Relaxed surfaces of BaZnSiO4 (P63)

Miller indices refer to the conventional cell with roughly a = 9.1 Å, c = 8.7 Å. A slab's termination, or an adsorbate's site, needn't be the most stable one. Unless it was free, the lattice is the bulk crystal's, which may come from another functional.

A (0001) slab (12 Ba, 48 O, 12 Si and 12 Zn atoms), relaxed in r2SCAN with the first 42 atoms held:
84
Lattice="9.0964 0 0 -4.5482 7.8777 0 0 0 31.6238" pbc="T T F"
Ba 4.548 2.626 12.272
Ba 0 5.252 12.264
Ba 0 0 12.527
O 2.872 0.516 12.545
O 7.213 2.229 12.545
O 3.559 5.132 12.545
Si 3.037 0.094 14.111
Si 7.496 2.583 14.111
Si 3.111 5.2 14.111
O -0.2 3.411 14.266
O 1.694 5.999 14.266
O -1.494 6.345 14.266
O 4.43 0.755 14.647
O 6.228 3.459 14.647
O 2.987 3.663 14.647
O 1.731 0.694 14.886
O 7.63 1.152 14.886
O 4.284 6.031 14.886
Zn 1.403 2.598 14.996
Zn -3 5.364 14.996
Zn 1.597 7.794 14.996
Ba 4.548 2.626 16.628
Ba 0 5.252 16.636
Ba 0 0 16.891
O 0.989 2.746 16.909
O -2.665 5.648 16.909
O 1.676 7.361 16.909
Si 1.437 2.678 18.475
Si -2.948 5.294 18.475
Si 1.511 7.784 18.475
O 6.042 1.533 18.63
O 2.854 1.878 18.63
O 4.748 4.466 18.63
O 1.561 4.214 19.011
O -1.679 4.418 19.011
O 0.118 7.123 19.011
O 0.264 1.846 19.25
O -3.081 6.726 19.25
O 2.817 7.183 19.25
Zn 2.951 0.084 19.36
Zn 7.548 2.514 19.36
Zn 3.145 5.28 19.36
O 1.111 2.697 8.038
O -2.768 5.567 8.038
O 1.657 7.492 8.038
Ba 4.548 2.626 8.098
Ba 0 5.252 8.111
Ba 0 0 8.318
Si 1.444 2.661 9.625
Si -2.966 5.297 9.625
Si 1.522 7.798 9.625
O 6.045 1.551 9.873
O 2.869 1.867 9.873
O 4.731 4.46 9.873
O 1.546 4.202 10.185
O -1.682 4.438 10.185
O 0.136 7.115 10.185
O 0.245 1.818 10.37
O -3.096 6.757 10.37
O 2.852 7.181 10.37
Zn 2.973 0.068 10.671
Zn 7.551 2.541 10.671
Zn 3.12 5.269 10.671
Ba 0 5.252 21.113
O 2.765 0.582 21.234
O 7.21 2.103 21.234
Ba 4.548 2.626 21.162
O 3.67 5.192 21.234
Ba 0 0 21.383
Si 2.997 0.114 22.797
Si 7.499 2.538 22.797
Si 3.149 5.225 22.797
O -0.149 3.283 22.861
O 1.779 6.107 22.861
O -1.631 6.365 22.861
O 4.455 0.683 23.189
O 6.277 3.517 23.189
O 2.912 3.678 23.189
Zn 1.458 2.565 23.507
Zn -3.056 5.332 23.507
Zn 1.598 7.858 23.507
O 1.752 0.742 23.618
O 7.577 1.147 23.618
O 4.315 5.989 23.618

A (10-10) slab (12 Ba, 48 O, 12 Si and 12 Zn atoms), relaxed in r2SCAN with the first 44 atoms held:
84
Lattice="8.7282 0 0 0 9.0964 0 0 0 32.1062" pbc="T T F"
Ba 2.201 4.548 12.114
Ba 6.565 4.548 12.114
Zn 0.305 7.5 12.198
Si 3.785 7.586 12.208
O 2.219 7.421 12.631
O 4.56 6.279 12.808
O 4.321 8.979 12.869
O 4.56 3.081 13.266
O 8.304 1.494 13.647
O 0.196 4.813 13.96
O 8.304 7.403 13.993
O 2.219 2.665 14.343
Zn 0.305 3 14.628
Ba 1.946 0 14.74
Ba 6.302 0 14.74
Si 3.785 2.948 14.698
Zn 4.669 5.951 14.712
Si 8.149 5.985 14.792
O 6.583 5.537 14.86
O 3.94 4.349 15.525
O 4.321 1.679 15.574
O 4.321 7.535 15.778
O 8.685 6.11 16.328
O 8.685 2.869 16.533
O 8.304 0.2 16.581
O 2.219 8.107 17.246
Si 3.785 7.659 17.314
Si 8.149 1.6 17.408
Ba 1.938 4.548 17.366
Ba 6.31 4.548 17.366
Zn 0.305 7.693 17.394
Zn 4.669 1.549 17.478
O 6.583 1.883 17.763
O 3.94 6.242 18.113
O 4.56 8.832 18.146
O 3.94 3.054 18.459
O 0.196 1.467 18.84
O 8.685 4.666 19.237
O 0.196 7.365 19.298
O 6.583 6.224 19.475
Zn 4.669 6.145 19.908
Si 8.149 6.059 19.898
Ba 2.201 0 19.992
Ba 6.565 0 19.992
O 1.93 2.501 8.748
O 8.25 4.825 8.741
O 4.498 1.698 8.834
O 8.435 7.603 8.851
Zn 0.464 3.426 9.44
Si 3.401 2.654 9.496
Si 8.025 6.207 9.54
Ba 1.807 9.003 9.515
Ba 6.258 9.075 9.547
O 3.731 4.264 9.781
Zn 4.615 5.866 9.805
O 6.406 6.342 9.952
O 3.909 7.549 10.551
O 3.053 2.051 10.993
O 0.05 6.018 11.012
O 0.032 2.875 11.315
O 8.672 0.155 11.354
O 6.503 1.611 11.64
Si 8.104 1.54 12.009
Zn 4.567 1.605 12.04
Zn 0.203 2.943 20.066
Si 3.74 3.008 20.097
O 2.139 2.937 20.466
O 4.396 1.673 20.791
O 4.308 4.393 20.752
O 7.417 2.497 21.113
O 4.414 7.626 21.094
O 8.274 6.096 21.555
O 2.042 7.302 22.154
O 8.095 0.284 22.325
Zn 0.251 7.779 22.302
Si 7.765 1.895 22.61
Ba 1.894 4.57 22.559
Ba 6.171 4.641 22.591
Si 3.661 7.438 22.566
Zn 4.828 1.123 22.666
O 0.133 2.85 23.272
O 4.071 6.042 23.256
O 6.294 2.047 23.358
O 3.886 8.819 23.365

A (0001) slab (12 Ba, 48 O, 12 Si and 12 Zn atoms), relaxed in r2SCAN with the first 44 atoms held:
84
Lattice="9.0964 0 0 -4.5482 7.8777 0 0 0 33.2482" pbc="T T F"
Ba 4.548 2.626 12.264
Ba 0 5.252 12.256
Ba 0 0 12.519
O 2.872 0.516 12.537
O 7.213 2.229 12.537
O 3.559 5.132 12.537
Si 3.037 0.094 14.103
Si 7.496 2.583 14.103
Si 3.111 5.2 14.103
O -0.2 3.411 14.258
O 1.694 5.999 14.258
O -1.494 6.345 14.258
O 4.43 0.755 14.639
O 6.228 3.459 14.639
O 2.987 3.663 14.639
O 1.731 0.694 14.878
O 7.63 1.152 14.878
O 4.284 6.031 14.878
Zn 1.403 2.598 14.987
Zn -3 5.364 14.987
Zn 1.597 7.794 14.987
Ba 4.548 2.626 16.62
Ba 0 5.252 16.628
Ba 0 0 16.883
O 0.989 2.746 16.901
O -2.665 5.648 16.901
O 1.676 7.361 16.901
Si 1.437 2.678 18.467
Si -2.948 5.294 18.467
Si 1.511 7.784 18.467
O 6.042 1.533 18.622
O 2.854 1.878 18.622
O 4.748 4.466 18.622
O 1.561 4.214 19.003
O -1.679 4.418 19.003
O 0.118 7.123 19.003
O 0.264 1.846 19.242
O -3.081 6.726 19.242
O 2.817 7.183 19.242
Zn 2.951 0.084 19.351
Zn 7.548 2.514 19.351
Zn 3.145 5.28 19.351
Ba 4.548 2.626 20.992
Ba 0 5.252 20.984
O 0.796 2.64 8.242
Ba 0 5.252 8.167
O -2.66 5.868 8.242
O 1.864 7.247 8.242
Ba 0 0 8.426
Si 1.392 2.661 9.752
Si -2.94 5.342 9.752
Si 1.548 7.753 9.752
O 6.057 1.47 10.007
O 2.793 1.897 10.007
O 4.795 4.51 10.007
O 1.506 4.227 10.267
O -1.641 4.46 10.267
O 0.135 7.068 10.267
Zn 2.998 0.106 10.569
O 0.231 1.858 10.624
Zn 7.506 2.544 10.569
Zn 3.14 5.228 10.569
O -3.054 6.748 10.624
O 2.823 7.149 10.624
Ba 0 0 21.077
O 2.71 0.669 21.333
O 7.162 2.012 21.333
O 3.773 5.197 21.333
Si 3.051 0.186 22.851
Si 7.41 2.549 22.851
O -0.251 3.313 22.907
Si 3.184 5.143 22.851
O 1.805 6.004 22.907
O -1.554 6.439 22.907
O 4.561 0.73 23.214
O 2.9 3.562 23.214
O 6.183 3.585 23.214
Zn 1.301 2.505 23.44
Zn -3.029 5.498 23.44
Zn 1.728 7.752 23.44
O 2.036 0.869 23.926
O 7.326 1.328 23.926
O 4.283 5.68 23.926
Ba 4.548 2.626 24.927

A (11-20) slab (18 Ba, 72 O, 18 Si and 18 Zn atoms), relaxed in r2SCAN with the first 54 atoms held:
126
Lattice="8.7282 0 0 0 15.7554 0 0 0 29.4446" pbc="T T F"
O 8.304 4.466 12.249
O 0.196 9.724 12.184
O 8.685 15.001 12.33
Ba 1.946 2.626 12.448
Ba 6.302 2.626 12.448
Ba 2.201 7.878 12.448
Ba 6.565 7.878 12.448
Ba 1.938 13.129 12.448
Ba 6.31 13.129 12.448
O 4.321 0.755 12.566
O 3.94 11.289 12.648
O 4.56 6.031 12.713
O 2.219 5.132 13.437
Si 3.785 5.2 13.885
Zn 0.305 5.28 13.851
O 4.56 9.03 13.915
O 3.94 14.223 13.942
Zn 0.305 0.084 14.045
Si 3.785 0.094 13.959
O 4.321 3.663 14.01
Zn 0.305 10.392 13.997
Si 3.785 10.461 14.048
O 2.219 0.516 14.124
O 8.304 1.878 14.142
O 8.685 12.296 14.128
O 0.196 7.183 14.179
O 2.219 10.107 14.332
O 6.583 13.526 15.113
O 4.56 0.694 15.265
O 3.94 5.999 15.303
O 6.583 7.361 15.321
O 4.321 11.337 15.317
O 8.685 4.214 15.435
Zn 4.669 7.794 15.4
Zn 4.669 13.241 15.448
Si 8.149 13.172 15.396
Si 8.149 7.784 15.486
O 8.304 9.41 15.502
O 0.196 14.603 15.53
Zn 4.669 2.598 15.593
Si 8.149 2.678 15.559
O 6.583 2.746 16.007
O 0.196 1.846 16.732
O 8.304 12.344 16.797
O 8.685 7.123 16.879
Ba 2.201 0 16.996
Ba 6.565 0 16.996
Ba 1.938 5.252 16.996
Ba 6.31 5.252 16.996
Ba 1.946 10.504 16.996
Ba 6.302 10.504 16.996
O 4.321 8.633 17.114
O 3.94 3.411 17.196
O 4.56 13.909 17.261
Ba 5.772 5.473 8.124
O 4.482 3.425 8.166
O 4.926 8.198 8.201
Ba 5.989 10.451 8.256
O 5.165 13.32 8.271
Ba 6.268 15.481 8.253
O 2.452 13.198 8.563
O 2.368 8.448 9.214
Si 3.905 12.953 9.246
O 4.555 1.103 9.413
Si 3.898 2.618 9.421
Si 3.871 7.871 9.399
Zn 0.845 13.263 9.416
O 8.29 4.372 9.503
O 2.285 2.412 9.61
Zn 0.506 2.785 9.63
O 3.813 6.249 9.569
O 8.177 9.594 9.593
O 4.101 11.363 9.579
O 8.631 14.896 9.578
Zn 0.632 8.105 9.651
O 6.502 5.772 10.7
O 0.094 12.016 10.703
O 3.974 13.793 10.684
Si 8.056 5.304 10.829
O 4.435 8.503 10.834
O 8.432 1.504 10.858
O 4.331 3.349 10.857
O 0.215 6.688 10.867
Si 8.176 10.529 10.946
O 6.508 15.404 10.944
Zn 4.492 15.638 10.879
Si 8.117 15.657 10.938
Zn 4.566 5.243 10.986
Zn 4.589 10.379 11.119
O 6.597 10.715 11.34
O 2.233 12.918 18.105
Zn 0.225 13.254 18.326
Zn 0.202 2.634 18.459
Si 3.753 7.976 18.506
O 2.144 8.229 18.501
Si 3.812 13.104 18.499
O 4.579 1.19 18.577
Si 3.692 2.574 18.615
O 8.695 4.528 18.588
O 4.068 6.373 18.586
Zn 0.127 7.995 18.565
O 0.071 15.13 18.611
O 2.138 2.106 18.745
O 4.458 11.617 18.742
O 8.338 9.84 18.76
Zn 4.87 5.093 19.814
O 6.649 5.465 19.835
Zn 4.996 15.528 19.793
O 8.177 1.629 19.876
O 3.926 3.506 19.941
O 4.267 8.737 19.867
O 8.465 12.27 19.866
O 3.813 14.039 19.851
Si 8.235 0.007 20.046
Si 8.262 5.26 20.023
O 0.191 6.775 20.032
Zn 5.209 10.37 20.029
Si 8.269 10.68 20.199
O 6.732 15.185 20.23
O 6.816 10.435 20.882
Ba 1.904 8.152 21.192
O 0.801 10.313 21.174
Ba 1.625 13.182 21.189
O 0.562 15.435 21.244
Ba 1.408 2.405 21.321
O 0.118 4.453 21.278

A (11-21) slab (18 Ba, 72 O, 18 Si and 18 Zn atoms), relaxed in r2SCAN with the first 48 atoms held:
126
Lattice="12.6066 0 0 2.7612 12.3005 0 0 0 27.9184" pbc="T T F"
Zn 8.263 6.506 11.78
Zn 4.842 10.746 11.822
Ba 7.385 2.547 11.933
Ba 4.108 6.652 11.937
Zn 11.44 2.394 11.952
Ba 13.61 10.893 12.055
O 2.323 4.266 12.344
Zn 13.415 7.409 12.423
O 6.11 12.125 12.41
O 5.928 0.314 12.507
Zn 3.985 3.297 12.595
O 9.887 7.252 12.594
Zn 10.168 11.358 12.552
O 12.031 8.74 12.664
O 2.375 8.474 12.94
O 9.849 2.162 13.036
O 6.88 6.473 13.139
O 12.523 3.45 13.203
Si 4.552 0.334 13.385
O 3.695 10.683 13.38
Si 1.205 4.394 13.529
O 5.011 4.672 13.55
Si 10.648 8.402 13.464
O 9.732 9.753 13.55
O 13.268 5.927 13.667
O 11.55 12.1 13.734
O 4.146 1.843 13.861
Ba 10.412 4.97 13.954
Ba 7.124 9.066 13.95
Ba 1.263 1.011 14.072
Si 6.419 5.258 14.127
Si 3.254 9.266 14.062
Si 9.753 1.025 14.206
O 7.548 4.079 14.184
O 11.233 0.376 14.446
O 4.541 8.327 14.42
O 7.432 11.67 14.698
O 1.838 3.836 14.928
O 10.929 7.781 14.947
O 2.351 9.566 15.39
O 9.12 1.64 15.579
O 6.109 5.779 15.644
Zn 14.306 11.343 15.813
Zn 8.124 3.282 15.856
Zn 4.877 7.231 15.985
Ba 13.428 7.384 15.967
Ba 10.151 11.489 15.971
Ba 4.285 3.43 16.088
Ba 10.793 1.831 8.2
O 2.509 7.682 8.212
Ba 7.614 6.107 8.319
Ba 4.044 9.985 8.291
O 12.026 12.027 8.466
O 4.221 2.139 8.617
O 8.985 3.71 8.602
O 6.034 4.114 8.595
Zn 7.298 2.747 8.713
Zn 3.814 6.464 8.714
O 12.727 8.828 8.734
O 14.867 11.939 8.681
Zn 13.343 10.681 8.788
O 6.447 9.75 9.007
O 9.544 10.877 8.998
O 0.657 1.901 9.087
O 3.53 4.723 9.211
O 10.124 5.991 9.219
Si 4.645 3.494 9.318
O 5.403 7.336 9.345
Si 14.084 8.189 9.405
Si 10.697 11.891 9.436
O 7.342 1.132 9.59
Si 0.429 0.481 9.817
Si 9.767 4.554 9.849
Ba 7.314 12.273 9.862
Ba 1.065 4.252 10.044
O 2.167 9.523 10.047
Si 6.347 8.544 10.054
Ba 10.452 8.573 10.084
O 4.447 11.796 10.131
O 10.996 3.59 10.321
O 7.78 7.786 10.323
O 13.844 6.993 10.495
O 4.985 3.271 10.907
O 11.249 11.359 10.897
O 8.632 4.756 11.011
O 12.154 0.761 11.177
O 5.619 8.98 11.442
O 9.383 4.733 16.248
O 3.569 11.957 16.222
O 11.992 5.173 16.441
O 6.262 8.559 16.478
O 8.773 9.368 16.59
Zn 6.917 12.254 16.593
O 2.771 1.284 16.726
Zn 13.481 3.958 16.685
Zn 10.232 8.132 16.828
O 12.907 2.157 16.884
O 5.827 0.963 16.988
Si 1.265 0.887 17.256
Si 10.598 5.086 17.334
O 3.428 7.128 17.33
O 11.941 9.035 17.319
O 12.985 11.44 17.295
O 6.87 3.303 17.424
Si 7.374 9.264 17.484
O 2.5 4.624 17.611
O 6.785 10.767 17.748
O 10.172 6.567 17.866
Ba 7.555 6.03 18.034
Ba 4.235 10.107 17.952
Si 6.523 1.875 18.126
Si 12.715 10.119 18.211
Ba 10.889 1.623 18.343
Si 3.209 5.862 18.356
O 10.624 3.997 18.494
O 0.977 0.309 18.711
O 7.906 1.182 18.679
O 14.174 9.555 18.734
O 7.511 8.369 18.787
O 4.707 5.406 18.887
O 5.549 2.098 19.429
Zn 4.955 3.743 19.406
Zn 14.348 7.945 19.409
Zn 10.933 11.914 19.406
O 11.882 10.466 19.592
O 2.332 6.328 19.664
